Relaxed surfaces of Ba2NbTlO6 (Fm-3m)

Miller indices refer to the conventional cell with roughly a = 8.4 Å. A slab's termination, or an adsorbate's site, needn't be the most stable one. Unless it was free, the lattice is the bulk crystal's, which may come from another functional.

A (331) slab (12 Ba, 6 Nb, 36 O and 6 Tl atoms), relaxed in r2SCAN with the first 24 atoms held:
60
Lattice="5.9627 0 0 2.9814 12.9954 0 0 0 27.4073" pbc="T T F"
Ba 5.963 4.104 11.683
O 2.981 4.225 11.655
O 4.56 10.622 11.769
O 7.365 10.622 11.769
Tl 2.981 2.052 12.167
O 1.579 6.477 12.565
O 4.384 6.477 12.565
Ba 0 0 12.651
O 5.963 12.874 12.679
Nb 5.963 10.944 13.134
Ba 2.981 8.892 13.618
O 5.963 9.013 13.589
O 1.403 2.414 13.704
O 4.56 2.414 13.704
Tl 5.963 6.84 14.102
O 4.56 11.265 14.499
O 7.365 11.265 14.499
O 5.963 4.666 14.614
Ba 2.981 4.788 14.585
Nb 5.963 2.736 15.069
O 5.963 0.805 15.524
Ba 2.981 0.684 15.552
O 4.384 7.202 15.638
O 7.542 7.202 15.638
Tl 5.973 5.591 8.011
O 4.228 1.149 8.368
O 6.322 3.007 8.553
O 7.221 9.405 8.758
O 5.924 9.922 8.838
Ba 2.906 3.464 8.94
Nb 5.785 1.366 9.31
O 3.268 12.472 9.545
Ba 5.941 12.286 9.796
O 4.414 5.668 9.87
O 1.547 5.773 9.877
Tl 2.923 10.218 10.108
O 1.687 1.633 10.464
O 3.108 8.106 10.827
Ba 5.973 8.099 10.775
O 4.889 1.769 10.918
Nb 2.995 6.183 11.09
Tl 2.96 11.633 16
O 1.441 2.865 16.384
Ba 5.99 9.372 16.402
O 3.05 9.642 16.638
O 4.522 2.963 16.681
Nb 3.046 7.465 17.097
O 3.089 5.595 17.438
O 6.982 11.866 17.435
Ba 6.062 5.798 17.694
Tl 2.888 3.465 18.02
O 4.399 7.995 18.306
O 7.548 7.973 18.253
Ba 6.006 1.626 18.475
O 4.189 12.117 18.508
Nb 6.008 12.367 18.94
O 3.343 1.202 19.058
O 1.2 3.743 19.139
Ba 2.838 9.867 19.365
O 6.652 11.322 20.261

A (210) slab (12 Ba, 6 Nb, 36 O and 6 Tl atoms), relaxed in r2SCAN with the first 24 atoms held:
60
Lattice="8.4325 0 0 -4.2163 9.4279 0 0 0 27.2249" pbc="T T F"
Ba -2.108 4.714 11.727
Ba 2.108 4.714 11.727
O 0 9.316 11.671
O 0 0.111 11.783
O 0 6.655 12.558
Nb 0 1.886 12.67
O 1.983 1.886 12.67
Tl 4.216 1.886 12.67
O 6.449 1.886 12.67
O 4.216 6.544 12.781
O 0 3.66 13.557
Ba -2.108 8.485 13.612
Ba 2.108 8.485 13.612
O 4.216 3.883 13.668
O 0 0.999 14.444
O -2.233 5.657 14.555
Tl 0 5.657 14.555
O 2.233 5.657 14.555
Nb 4.216 5.657 14.555
O 4.216 0.887 14.667
O 4.216 7.431 15.442
Ba 2.108 2.828 15.498
Ba 6.324 2.828 15.498
O 0 7.654 15.554
O 3.21 4.315 7.528
Ba 2.206 6.783 8.117
O 0.16 1.889 8.175
O 6.104 3.549 8.812
Tl 0.057 3.749 8.827
Nb 4.277 3.862 8.927
O 3.961 8.421 8.913
O 0.248 8.468 9.046
Ba 1.962 0.49 9.382
O 0.397 5.581 9.652
Ba 6.552 0.911 9.764
O 3.632 2.504 10.03
O 4.093 5.317 10.058
O -1.89 7.381 10.743
Nb 0.046 7.644 10.738
Tl 4.269 7.51 10.794
O 1.98 7.382 10.902
O -0.092 2.873 10.994
O 4.309 4.67 16.231
O 2.236 0.16 16.323
Tl 8.379 0.032 16.431
O 6.107 0.161 16.481
Nb -0.046 9.326 16.487
O 0.124 2.226 17.166
O 0.585 5.038 17.195
Ba -2.336 6.631 17.461
O 3.819 1.961 17.573
Ba 2.254 7.052 17.843
O -0.248 8.502 18.179
Nb -0.061 3.68 18.298
O 4.471 8.55 18.312
Tl 4.16 3.793 18.398
O 6.545 3.993 18.413
O 4.056 5.653 19.05
Ba 2.01 0.759 19.108
O 1.006 3.228 19.697

A (331) slab (12 Ba, 6 Nb, 36 O and 6 Tl atoms), relaxed in r2SCAN with the first 24 atoms held:
60
Lattice="5.9627 0 0 2.9814 12.9954 0 0 0 27.3216" pbc="T T F"
Ba 5.963 2.736 11.683
O 2.981 2.857 11.655
O 4.56 9.254 11.769
O 7.365 9.254 11.769
Tl 2.981 0.684 12.167
O 1.579 5.11 12.565
O 4.384 5.11 12.565
O 5.963 11.506 12.679
Ba 2.981 11.627 12.651
Nb 5.963 9.576 13.134
Ba 2.981 7.524 13.618
O 5.963 7.645 13.589
O 1.403 1.046 13.704
O 4.56 1.046 13.704
Tl 5.963 5.472 14.102
O 4.56 9.897 14.499
O 7.365 9.897 14.499
O 5.963 3.299 14.614
Ba 2.981 3.42 14.585
Nb 5.963 1.368 15.069
O 2.981 12.433 15.524
O 1.579 5.834 15.638
O 4.384 5.834 15.638
Ba 5.963 12.311 15.552
Tl 5.963 4.151 8.061
O 4.506 12.735 8.136
O 7.42 12.735 8.136
O 5.309 8.427 8.685
O 6.616 8.427 8.685
Ba 2.981 1.825 8.814
O 5.963 1.94 8.984
Nb 5.963 0.017 9.124
Ba 5.963 11.073 9.647
O 2.981 10.888 9.781
O 1.54 4.486 9.884
O 4.423 4.486 9.884
Tl 2.981 8.876 10.224
O 1.342 0.266 10.781
O 4.62 0.266 10.781
O 2.981 6.865 10.799
Ba 5.963 6.697 10.853
Nb 2.981 4.74 11.084
Tl 2.981 10.241 15.991
Ba 5.963 7.981 16.504
O 1.372 1.585 16.551
O 4.591 1.585 16.551
O 2.981 8.244 16.749
Nb 2.981 6.013 17.108
O 2.981 4.139 17.33
Ba 5.963 4.327 17.362
O 4.474 10.976 17.749
O 7.452 10.976 17.749
Ba 5.963 0.092 18.249
Tl 2.981 2.057 18.267
O 1.575 6.474 18.296
O 4.388 6.474 18.296
Nb 5.963 10.815 18.907
Ba 2.981 8.34 19.347
O 5.963 9.151 19.657
O 5.963 12.209 20.027

A (311) slab (8 Ba, 4 Nb, 24 O and 4 Tl atoms), relaxed in r2SCAN with the first 15 atoms held:
40
Lattice="5.9627 0 0 -2.9814 9.888 0 0 0 25.97" pbc="T T F"
Tl 2.981 8.09 11.116
O 0 4.548 11.639
Ba 2.981 4.495 11.751
O -1.403 9.518 11.789
O 1.403 9.518 11.789
Nb 2.981 0.899 12.387
O 1.579 2.168 12.985
O 4.384 2.168 12.985
Ba 0 7.191 13.023
O 2.981 7.138 13.135
Tl 0 3.596 13.658
O 2.981 0.053 14.181
Ba 0 0 14.294
O 1.579 5.024 14.331
O 4.384 5.024 14.331
O 4.097 1.262 8.059
O 0.154 6.493 8.197
Ba 2.947 6.467 8.191
Tl 2.895 2.757 8.53
O 1.349 3.96 9.097
O 3.096 8.875 9.114
O 4.4 4.353 9.256
Ba 0.031 8.998 9.259
Nb -0.02 5.441 9.763
Ba -0.15 1.734 10.28
O 1.645 6.404 10.465
O -1.163 6.758 10.568
O 2.953 1.784 10.666
Nb 2.969 6.288 15.037
Ba 2.975 2.808 15.374
O -1.502 7.542 15.622
O 1.512 7.536 15.639
O -0.023 2.787 15.809
Tl -0.005 9.036 16.187
O 3.012 5.245 16.605
Ba -0.047 5.361 16.753
O 1.532 0.679 16.965
O 4.415 0.66 16.979
Nb -0.011 1.677 17.324
O -0.012 2.937 18.576

A (100) slab (6 Ba, 3 Nb, 18 O and 3 Tl atoms), relaxed in r2SCAN with the first 10 atoms held:
30
Lattice="5.9627 0 0 0 5.9627 0 0 0 26.4653" pbc="T T F"
Tl 0 0 12.116
O 1.579 1.579 12.116
O 4.384 1.579 12.116
Nb 2.981 2.981 12.116
O 1.579 4.384 12.116
O 4.384 4.384 12.116
O 2.981 2.981 14.1
Ba 2.981 0 14.224
Ba 0 2.981 14.224
O 0 0 14.349
Tl 2.981 2.981 7.846
O 1.387 1.387 7.926
O 4.576 1.387 7.926
O 1.387 4.576 7.926
O 4.576 4.576 7.926
Nb 0 0 8.037
O 0 0 9.892
Ba 2.981 0 9.92
Ba 0 2.981 9.92
O 2.981 2.981 10.118
O 1.398 1.398 16.335
O 4.565 1.398 16.335
O 1.398 4.565 16.335
O 4.565 4.565 16.335
Nb 0 0 16.364
Tl 2.981 2.981 16.383
Ba 2.981 0 18.225
Ba 0 2.981 18.225
O 0 0 18.322
O 2.981 2.981 18.559
